Relaxed structures from a DFT study of the reaction Ni* + TiCl4(g) → [1 Ti in Ni's place, with 2 Cl adsorbed]* + NiCl2(g) at a top Ni atom (originally bonded to 5 O) on bare NiO(100)

They can include metastable forms and reference structures, such as a clean host or a free molecule. Learned potentials proposed many of the starting structures, and made any amorphous part.

A slab (Cl2Ni79O80Ti, net moment 2 μB), relaxed in r2SCAN+rVV10 with the first 64 atoms held:
162
Lattice="11.7531 0 0 2.9383 11.7208 0 0 0 27.5" pbc="T T F"
O 0 0.001 6
O 2.938 0.001 6
O 5.876 0.001 6
O 8.815 0.001 6
Ni 1.469 1.471 6.013
Ni 4.407 1.471 6.012
Ni 7.346 1.471 6.012
Ni 10.284 1.471 6.012
O 2.938 2.932 6
O 5.876 2.932 6
O 8.815 2.932 6
O 11.753 2.932 6
Ni 1.469 4.401 6.013
Ni 4.407 4.401 6.013
Ni 7.346 4.401 6.013
Ni 10.284 4.401 6.013
O 2.938 5.862 6
O 5.876 5.862 6
O 8.815 5.862 6
O 11.753 5.862 6
Ni 4.407 7.331 6.013
Ni 7.346 7.331 6.013
Ni 10.284 7.331 6.013
Ni 13.222 7.331 6.013
O 2.938 8.792 6
O 5.877 8.792 6
O 8.815 8.792 6
O 11.753 8.792 6
Ni 4.407 10.261 6.013
Ni 7.346 10.261 6.013
Ni 10.284 10.261 6.013
Ni 13.222 10.261 6.013
Ni 2.938 2.915 8.049
Ni 5.877 2.915 8.049
Ni 8.815 2.915 8.049
Ni 11.753 2.915 8.049
Ni 2.938 5.845 8.049
Ni 5.877 5.845 8.049
Ni 8.815 5.845 8.049
Ni 11.753 5.845 8.049
Ni 2.938 8.775 8.049
Ni 5.877 8.775 8.049
Ni 8.815 8.775 8.049
Ni 11.753 8.775 8.049
Ni 2.938 11.705 8.049
Ni 5.876 11.705 8.049
Ni 8.815 11.705 8.049
Ni 11.753 11.705 8.049
O 1.469 1.448 8.062
O 4.407 1.448 8.061
O 7.346 1.448 8.061
O 10.284 1.448 8.062
O 1.469 4.378 8.062
O 4.407 4.378 8.062
O 7.346 4.378 8.062
O 10.284 4.378 8.062
O 4.407 7.308 8.062
O 7.346 7.308 8.062
O 10.284 7.308 8.062
O 13.222 7.308 8.062
O 4.407 10.238 8.062
O 7.346 10.238 8.062
O 10.284 10.238 8.062
O 13.222 10.238 8.062
Ni 1.47 1.442 10.131
Ni 4.408 1.441 10.131
Ni 7.345 1.442 10.132
Ni 10.283 1.443 10.13
O 2.938 2.908 10.132
O 5.875 2.907 10.127
O 8.816 2.907 10.128
O 11.756 2.907 10.13
Ni 1.469 4.371 10.131
Ni 4.409 4.368 10.131
Ni 7.347 4.371 10.143
Ni 10.284 4.372 10.133
O 2.938 5.838 10.131
O 5.875 5.838 10.132
O 8.814 5.838 10.13
O 11.755 5.837 10.13
Ni 4.408 7.301 10.13
Ni 7.349 7.3 10.133
Ni 10.283 7.301 10.132
Ni 13.219 7.302 10.128
O 2.939 8.768 10.127
O 5.877 8.766 10.132
O 8.813 8.766 10.132
O 11.755 8.768 10.129
Ni 4.408 10.234 10.128
Ni 7.346 10.232 10.132
Ni 10.283 10.232 10.131
Ni 13.221 10.235 10.128
O 2.94 11.696 10.128
O 5.875 11.695 10.129
O 8.813 11.694 10.13
O 11.753 11.696 10.129
O 1.47 1.433 12.203
O 4.397 1.427 12.195
O 7.345 1.423 12.199
O 10.292 1.429 12.192
Ni 2.942 2.898 12.212
Ni 5.885 2.901 12.208
Ni 8.81 2.904 12.209
Ni 11.753 2.9 12.212
O 1.48 4.374 12.206
O 4.401 4.376 12.211
O 7.339 4.368 12.227
O 10.297 4.365 12.202
Ni 2.945 5.832 12.198
Ni 5.879 5.822 12.199
Ni 8.81 5.817 12.214
Ni 11.751 5.828 12.213
O 4.398 7.302 12.24
O 7.334 7.3 12.215
O 10.29 7.302 12.197
O 13.226 7.297 12.204
Ni 5.872 8.75 12.201
Ni 2.938 8.758 12.19
Ni 8.814 8.755 12.214
Ni 11.752 8.762 12.209
O 4.41 10.22 12.204
O 7.336 10.216 12.208
O 10.284 10.221 12.201
O 13.23 10.224 12.201
Ni 2.939 11.692 12.208
Ni 5.877 11.689 12.21
Ni 8.815 11.689 12.213
Ni 11.751 11.693 12.211
Ni 4.413 1.411 14.25
Ni 10.284 1.419 14.249
O 5.847 2.85 14.209
O 8.854 2.847 14.211
Ni 1.461 4.335 14.249
O 8.852 5.846 14.217
O 5.76 5.934 14.222
Ni 10.288 7.274 14.249
O 2.98 8.708 14.231
Ni 13.21 10.223 14.248
Ni 1.471 1.423 14.255
Ni 7.347 1.437 14.265
O 2.932 2.9 14.259
O 11.764 2.887 14.257
Ni 4.435 4.302 14.269
Ni 10.268 4.344 14.267
O 11.776 5.81 14.26
O 2.997 5.887 14.251
Ni 7.389 7.247 14.274
Ni 13.189 7.282 14.251
O 5.809 8.697 14.254
O 8.798 8.749 14.26
O 11.765 8.752 14.259
Ni 4.403 10.245 14.254
Ni 7.356 10.216 14.252
Ni 10.281 10.211 14.254
O 2.938 11.667 14.26
O 5.875 11.664 14.263
O 8.816 11.663 14.255
O 11.753 11.666 14.255
Ni 7.382 4.308 14.444
Ti 4.409 7.279 14.487
Cl 7.293 4.389 16.657
Cl 4.352 7.341 16.724

A slab (Cl2Ni79O80Ti, net moment 2 μB), relaxed in r2SCAN+rVV10 with the first 64 atoms held:
162
Lattice="11.7531 0 0 2.9383 11.7208 0 0 0 27.5" pbc="T T F"
O 0 0.001 6
O 2.938 0.001 6
O 5.876 0.001 6
O 8.815 0.001 6
Ni 1.469 1.471 6.013
Ni 4.407 1.471 6.012
Ni 7.346 1.471 6.012
Ni 10.284 1.471 6.012
O 2.938 2.932 6
O 5.876 2.932 6
O 8.815 2.932 6
O 11.753 2.932 6
Ni 1.469 4.401 6.013
Ni 4.407 4.401 6.013
Ni 7.346 4.401 6.013
Ni 10.284 4.401 6.013
O 2.938 5.862 6
O 5.876 5.862 6
O 8.815 5.862 6
O 11.753 5.862 6
Ni 4.407 7.331 6.013
Ni 7.346 7.331 6.013
Ni 10.284 7.331 6.013
Ni 13.222 7.331 6.013
O 2.938 8.792 6
O 5.877 8.792 6
O 8.815 8.792 6
O 11.753 8.792 6
Ni 4.407 10.261 6.013
Ni 7.346 10.261 6.013
Ni 10.284 10.261 6.013
Ni 13.222 10.261 6.013
Ni 2.938 2.915 8.049
Ni 5.877 2.915 8.049
Ni 8.815 2.915 8.049
Ni 11.753 2.915 8.049
Ni 2.938 5.845 8.049
Ni 5.877 5.845 8.049
Ni 8.815 5.845 8.049
Ni 11.753 5.845 8.049
Ni 2.938 8.775 8.049
Ni 5.877 8.775 8.049
Ni 8.815 8.775 8.049
Ni 11.753 8.775 8.049
Ni 2.938 11.705 8.049
Ni 5.876 11.705 8.049
Ni 8.815 11.705 8.049
Ni 11.753 11.705 8.049
O 1.469 1.448 8.062
O 4.407 1.448 8.061
O 7.346 1.448 8.061
O 10.284 1.448 8.062
O 1.469 4.378 8.062
O 4.407 4.378 8.062
O 7.346 4.378 8.062
O 10.284 4.378 8.062
O 4.407 7.308 8.062
O 7.346 7.308 8.062
O 10.284 7.308 8.062
O 13.222 7.308 8.062
O 4.407 10.238 8.062
O 7.346 10.238 8.062
O 10.284 10.238 8.062
O 13.222 10.238 8.062
Ni 1.468 1.443 10.133
Ni 4.408 1.441 10.131
Ni 7.346 1.441 10.131
Ni 10.284 1.442 10.131
O 2.941 2.906 10.127
O 5.878 2.908 10.131
O 8.812 2.907 10.131
O 11.753 2.906 10.128
Ni 1.468 4.371 10.143
Ni 4.406 4.368 10.13
Ni 7.346 4.371 10.131
Ni 10.284 4.372 10.133
O 2.939 5.838 10.132
O 5.876 5.837 10.131
O 8.812 5.837 10.131
O 11.753 5.838 10.13
Ni 4.407 7.301 10.13
Ni 7.349 7.302 10.128
Ni 10.285 7.301 10.132
Ni 13.22 7.3 10.132
O 2.939 8.767 10.133
O 5.877 8.767 10.127
O 8.814 8.767 10.13
O 11.756 8.767 10.132
Ni 4.407 10.236 10.129
Ni 7.347 10.235 10.129
Ni 10.285 10.231 10.131
Ni 13.222 10.233 10.131
O 2.937 11.695 10.129
O 5.876 11.695 10.129
O 8.816 11.695 10.129
O 11.751 11.694 10.131
O 1.467 1.423 12.202
O 4.416 1.428 12.193
O 7.344 1.436 12.202
O 10.274 1.426 12.193
Ni 2.93 2.902 12.208
Ni 5.874 2.897 12.212
Ni 8.815 2.899 12.213
Ni 11.757 2.905 12.209
O 1.478 4.369 12.226
O 4.416 4.374 12.21
O 7.336 4.374 12.206
O 10.272 4.365 12.202
Ni 2.937 5.822 12.198
Ni 5.87 5.832 12.198
Ni 8.817 5.827 12.213
Ni 11.758 5.817 12.213
O 4.416 7.302 12.24
O 7.34 7.296 12.204
O 10.277 7.303 12.197
O 13.232 7.3 12.214
Ni 2.944 8.751 12.201
Ni 5.877 8.759 12.191
Ni 8.816 8.761 12.21
Ni 11.755 8.754 12.214
O 4.406 10.22 12.204
O 7.342 10.222 12.202
O 10.287 10.223 12.203
O 13.232 10.216 12.208
Ni 2.937 11.693 12.212
Ni 5.877 11.695 12.211
Ni 8.818 11.688 12.211
Ni 11.753 11.687 12.211
Ni 4.406 1.413 14.249
Ni 10.282 1.418 14.249
O 2.972 2.85 14.21
O 11.714 2.848 14.211
Ni 7.355 4.332 14.25
O 11.715 5.848 14.216
O 3.054 5.93 14.22
O 5.834 8.705 14.23
Ni 7.354 10.221 14.248
Ni 1.467 1.447 14.268
Ni 7.345 1.414 14.253
O 5.883 2.9 14.259
O 8.804 2.886 14.257
Ni 4.382 4.303 14.268
Ni 10.3 4.343 14.267
O 8.793 5.811 14.259
O 5.817 5.885 14.251
Ni 13.18 7.248 14.273
Ni 7.377 7.28 14.252
Ni 10.28 7.273 14.25
O 3.005 8.694 14.254
O 8.804 8.75 14.261
O 11.771 8.75 14.261
Ni 10.286 10.204 14.255
Ni 13.215 10.218 14.252
Ni 4.412 10.251 14.254
O 2.935 11.658 14.26
O 5.878 11.662 14.258
O 8.819 11.672 14.259
O 11.752 11.669 14.258
Ni 1.435 4.312 14.442
Ti 4.404 7.28 14.486
Cl 1.514 4.386 16.655
Cl 4.459 7.334 16.722

A slab (Cl2Ni79O80Ti, net moment 2 μB), relaxed in r2SCAN+rVV10 with the first 64 atoms held:
162
Lattice="11.7531 0 0 2.9383 11.7208 0 0 0 27.5" pbc="T T F"
O 0 0.001 6
O 2.938 0.001 6
O 5.876 0.001 6
O 8.815 0.001 6
Ni 1.469 1.471 6.013
Ni 4.407 1.471 6.012
Ni 7.346 1.471 6.012
Ni 10.284 1.471 6.012
O 2.938 2.932 6
O 5.876 2.932 6
O 8.815 2.932 6
O 11.753 2.932 6
Ni 1.469 4.401 6.013
Ni 4.407 4.401 6.013
Ni 7.346 4.401 6.013
Ni 10.284 4.401 6.013
O 2.938 5.862 6
O 5.876 5.862 6
O 8.815 5.862 6
O 11.753 5.862 6
Ni 4.407 7.331 6.013
Ni 7.346 7.331 6.013
Ni 10.284 7.331 6.013
Ni 13.222 7.331 6.013
O 2.938 8.792 6
O 5.877 8.792 6
O 8.815 8.792 6
O 11.753 8.792 6
Ni 4.407 10.261 6.013
Ni 7.346 10.261 6.013
Ni 10.284 10.261 6.013
Ni 13.222 10.261 6.013
Ni 2.938 2.915 8.049
Ni 5.877 2.915 8.049
Ni 8.815 2.915 8.049
Ni 11.753 2.915 8.049
Ni 2.938 5.845 8.049
Ni 5.877 5.845 8.049
Ni 8.815 5.845 8.049
Ni 11.753 5.845 8.049
Ni 2.938 8.775 8.049
Ni 5.877 8.775 8.049
Ni 8.815 8.775 8.049
Ni 11.753 8.775 8.049
Ni 2.938 11.705 8.049
Ni 5.876 11.705 8.049
Ni 8.815 11.705 8.049
Ni 11.753 11.705 8.049
O 1.469 1.448 8.062
O 4.407 1.448 8.061
O 7.346 1.448 8.061
O 10.284 1.448 8.062
O 1.469 4.378 8.062
O 4.407 4.378 8.062
O 7.346 4.378 8.062
O 10.284 4.378 8.062
O 4.407 7.308 8.062
O 7.346 7.308 8.062
O 10.284 7.308 8.062
O 13.222 7.308 8.062
O 4.407 10.238 8.062
O 7.346 10.238 8.062
O 10.284 10.238 8.062
O 13.222 10.238 8.062
Ni 1.47 1.44 10.131
Ni 4.408 1.441 10.132
Ni 7.345 1.441 10.131
Ni 10.284 1.443 10.13
O 2.938 2.907 10.131
O 5.875 2.905 10.131
O 8.812 2.907 10.131
O 11.757 2.904 10.128
Ni 1.468 4.371 10.129
Ni 4.409 4.369 10.13
Ni 7.345 4.372 10.132
Ni 10.285 4.371 10.129
O 2.939 5.838 10.127
O 5.874 5.836 10.135
O 8.814 5.837 10.125
O 11.755 5.836 10.129
Ni 4.409 7.302 10.132
Ni 7.346 7.303 10.141
Ni 10.285 7.302 10.132
Ni 13.218 7.302 10.128
O 2.94 8.766 10.128
O 5.874 8.768 10.137
O 8.814 8.767 10.126
O 11.755 8.768 10.129
Ni 4.409 10.233 10.132
Ni 7.345 10.231 10.134
Ni 10.284 10.233 10.129
Ni 13.221 10.233 10.13
O 2.939 11.696 10.131
O 5.877 11.697 10.132
O 8.812 11.697 10.132
O 11.755 11.699 10.129
O 1.472 1.432 12.205
O 4.406 1.436 12.206
O 7.344 1.437 12.201
O 10.287 1.436 12.201
Ni 2.938 2.896 12.21
Ni 5.877 2.899 12.214
Ni 8.814 2.903 12.212
Ni 11.756 2.896 12.21
O 1.476 4.367 12.203
O 4.407 4.369 12.203
O 7.33 4.366 12.209
O 10.295 4.353 12.188
Ni 2.94 5.831 12.189
Ni 5.88 5.842 12.21
Ni 8.813 5.834 12.196
Ni 11.749 5.83 12.213
O 7.331 7.291 12.224
O 10.297 7.295 12.204
O 13.224 7.296 12.198
Ni 5.88 8.741 12.216
Ni 2.939 8.754 12.193
Ni 8.812 8.75 12.201
Ni 11.748 8.759 12.213
O 4.408 10.22 12.207
O 7.331 10.223 12.212
O 10.292 10.237 12.189
O 13.229 10.224 12.202
Ni 2.938 11.689 12.21
Ni 5.879 11.685 12.216
Ni 8.813 11.686 12.212
Ni 11.754 11.693 12.21
O 4.402 7.292 12.252
Ni 1.458 4.341 14.247
Ni 10.288 4.346 14.246
O 8.848 5.764 14.178
O 2.98 5.87 14.22
O 2.977 8.696 14.224
O 8.849 8.799 14.185
Ni 10.29 10.212 14.246
Ni 13.211 10.214 14.248
Ni 1.471 1.415 14.256
Ni 4.411 1.412 14.256
Ni 7.346 1.419 14.253
Ni 10.283 1.421 14.252
O 2.934 2.89 14.262
O 5.883 2.903 14.263
O 8.81 2.879 14.253
O 11.763 2.88 14.26
Ni 4.397 4.315 14.25
Ni 7.369 4.357 14.262
O 11.768 5.813 14.258
O 5.769 5.872 14.263
Ni 10.259 7.279 14.286
Ni 13.191 7.279 14.251
O 5.773 8.696 14.266
O 11.766 8.747 14.258
Ni 4.396 10.239 14.256
Ni 7.367 10.199 14.266
O 2.933 11.669 14.261
O 5.883 11.662 14.267
O 8.81 11.686 14.255
O 11.761 11.679 14.257
Ti 4.438 7.278 14.491
Ni 7.451 7.283 14.462
Cl 4.191 7.278 16.709
Cl 7.826 7.279 16.66
